Relaxed structures: AgZnInSe3

In AgZnInSe3, a fraction x of the In atoms was replaced by Al. Every composition used one cell of 12 atoms with 2 of these sites, and the atoms and the lattice relaxed.

AgZnInSe3 (P1), relaxed in r2SCAN (our DFT code):
12
Lattice="-4.3848 2.0776 -5.4115 -6.9644 -2.0777 0.0256 -2.5796 4.1551 5.4371" pbc="T T T"
Ag -4.406 2.077 -5.391
In -7.643 0 -3.546
Se -10.189 0 -2.998
Zn -3.874 0.001 -1.839
Zn -10.838 2.078 -1.814
Se -6.247 -0.001 -1.404
Se -6.247 4.155 -1.404
Ag -6.986 2.077 0.046
Se -2.674 0 0.353
Se -9.638 2.078 0.379
In -3.258 2.078 1.866
Se -5.804 2.078 2.414

AgZnInSe3 (P1), relaxed in PBEsol (our DFT code):
12
Lattice="-4.3546 2.0677 -5.3552 -6.9087 -2.0678 0.0191 -2.5539 4.1349 5.374" pbc="T T T"
In -7.588 0 -3.511
Se -10.137 0 -2.992
Zn -3.843 0 -1.818
Zn -10.752 2.068 -1.8
Se -6.206 -0.001 -1.356
Se -6.206 4.135 -1.357
Ag -0.019 -0.001 0.006
Ag -6.927 2.067 0.025
Se -2.618 0 0.336
Se -9.527 2.067 0.355
In -3.233 2.068 1.844
Se -5.783 2.068 2.363

AgZnInSe3 (P1), relaxed in r2SCAN+D3(BJ)-ATM (our DFT code):
12
Lattice="-4.3678 2.0681 -5.389 -6.9374 -2.0682 0.0254 -2.5694 4.136 5.4143" pbc="T T T"
Ag -4.392 2.068 -5.365
In -7.612 0 -3.531
Se -10.15 0 -2.986
Zn -10.796 2.068 -1.808
Se -6.223 0 -1.394
Se -6.223 4.136 -1.394
Ag -6.961 2.067 0.049
Se -2.662 0 0.348
Se -9.599 2.068 0.373
In -3.244 2.068 1.858
Se -5.782 2.068 2.402
Zn -6.428 4.136 3.58

AgZnInSe3 (P1), relaxed in HSE06 (our DFT code):
12
Lattice="-4.4013 2.087 -5.4303 -6.9894 -2.0869 0.0248 -2.5878 4.1728 5.4543" pbc="T T T"
Ag -4.423 2.089 -5.419
In -7.672 0 -3.556
Se -10.213 -0.001 -3.014
Zn -10.875 2.086 -1.82
Se -6.277 0.001 -1.419
Se -6.277 4.174 -1.419
Ag -7.011 2.088 0.035
Se -2.69 -0.001 0.373
Se -9.68 2.086 0.398
In -3.27 2.086 1.874
Se -5.812 2.085 2.416
Zn -6.474 4.172 3.609

AgZnInSe3 (P1), relaxed in HSE12s (VASP):
12
Lattice="-4.3969 2.0818 -5.4282 -6.9835 -2.0819 0.0255 -2.5863 4.1632 5.4534" pbc="T T T"
Ag -4.42 2.083 -5.414
In -7.664 -0.001 -3.555
Se -10.195 -0.001 -3.01
Zn -3.882 0 -1.844
Zn -10.866 2.082 -1.819
Se -6.273 0 -1.428
Se -6.273 4.164 -1.428
Ag -7.006 2.083 0.039
Se -2.696 -0.001 0.38
Se -9.679 2.08 0.405
In -3.267 2.081 1.873
Se -5.798 2.081 2.418

Ag2Zn2AlInSe6 (P1), relaxed in PBEsol (our DFT code):
12
Lattice="-4.2885 2.0293 -5.2927 -6.8129 -2.033 0.0247 -2.5233 4.0663 5.321" pbc="T T T"
Al -7.482 0.008 -3.485
Se -9.839 0.007 -2.949
Zn -10.549 2.035 -1.754
Se -6.192 -0.012 -1.502
Se -6.081 4.066 -1.293
Ag -0.034 0.045 0.049
Ag -6.889 1.974 -0.009
Se -2.637 -0.101 0.394
Se -9.444 2.14 0.455
In -3.166 2.028 1.867
Se -5.709 2.025 2.303
Zn -6.318 4.063 3.503

Ag2Zn2AlInSe6 (P1), relaxed in r2SCAN+D3(BJ)-ATM (our DFT code):
12
Lattice="-4.3016 2.0243 -5.3264 -6.8422 -2.0306 0.0309 -2.5389 4.0615 5.3633" pbc="T T T"
Al -7.511 0.007 -3.512
Se -9.85 0.009 -2.945
Zn -10.594 2.03 -1.753
Se -6.21 -0.011 -1.555
Se -6.1 4.055 -1.317
Ag -6.922 1.95 0.017
Ag -6.884 -1.97 0.097
Se -2.684 -0.102 0.404
Se -9.511 2.139 0.478
In -3.173 2.025 1.887
Se -5.709 2.022 2.344
Zn -6.349 4.06 3.526

Ag2Zn2AlInSe6 (P1), relaxed in HSE06 (our DFT code):
12
Lattice="-4.3315 2.0447 -5.3671 -6.8937 -2.0492 0.0349 -2.5601 4.0962 5.4048" pbc="T T T"
Al -7.569 0.005 -3.525
Se -9.918 0.004 -2.968
Zn -10.665 2.048 -1.764
Se -6.266 -0.005 -1.558
Se -6.147 4.093 -1.355
Ag -0.035 0.044 0.045
Ag -6.968 1.996 0.012
Se -2.709 -0.106 0.433
Se -9.587 2.156 0.503
In -3.205 2.043 1.895
Se -5.742 2.04 2.364
Zn -6.401 4.092 3.563

Ag2Zn2AlInSe6 (P1), relaxed in HSE12s (VASP):
12
Lattice="-4.3266 2.0391 -5.3648 -6.8886 -2.0446 0.0368 -2.5594 4.086 5.4047" pbc="T T T"
Al -7.562 0.003 -3.522
Se -9.899 0.002 -2.964
Zn -10.654 2.042 -1.759
Se -6.264 -0.003 -1.566
Se -6.141 4.083 -1.363
Ag -0.038 0.044 0.046
Ag -6.963 1.993 0.017
Se -2.717 -0.109 0.44
Se -9.586 2.15 0.513
In -3.202 2.037 1.895
Se -5.729 2.034 2.366
Zn -6.398 4.081 3.563

AgZnAlSe3 (P1), relaxed in r2SCAN (our DFT code):
12
Lattice="-4.2397 1.9974 -5.2855 -6.7777 -1.9974 0.0604 -2.538 3.9948 5.3459" pbc="T T T"
Al -7.411 0 -3.426
Se -9.75 0 -2.923
Zn -10.498 1.998 -1.724
Se -6.112 0 -1.48
Se -6.112 3.995 -1.48
Ag -0.086 0 0.026
Ag -6.864 1.997 0.087
Se -2.699 0 0.51
Se -9.477 1.998 0.57
Al -3.171 1.998 1.859
Se -5.51 1.998 2.363
Zn -6.259 3.995 3.562

AgZnAlSe3 (P1), relaxed in r2SCAN+D3(BJ)-ATM (our DFT code):
12
Lattice="-4.2233 1.9883 -5.2624 -6.7514 -1.9883 0.0602 -2.5281 3.9766 5.3225" pbc="T T T"
Al -7.38 0 -3.413
Se -9.713 0 -2.912
Zn -10.457 1.988 -1.717
Se -6.088 0 -1.469
Se -6.088 3.976 -1.469
Ag -0.089 0 0.029
Ag -6.84 1.988 0.09
Se -2.687 0 0.504
Se -9.439 1.988 0.564
Al -3.157 1.988 1.85
Se -5.49 1.988 2.35
Zn -6.234 3.977 3.545

AgZnAlSe3 (P1), relaxed in HSE12s (VASP):
12
Lattice="-4.2465 1.9994 -5.3009 -6.7927 -2.0003 0.0637 -2.5457 3.9998 5.3649" pbc="T T T"
Al -7.428 -0.002 -3.432
Se -9.756 -0.002 -2.933
Zn -10.517 1.998 -1.721
Se -6.132 0.001 -1.496
Se -6.132 4.001 -1.496
Ag -0.085 0.003 0.018
Ag -6.877 2.002 0.082
Se -2.713 -0.002 0.533
Se -9.505 1.998 0.597
Al -3.182 1.999 1.869
Se -5.51 1.999 2.369
Zn -6.27 3.999 3.58
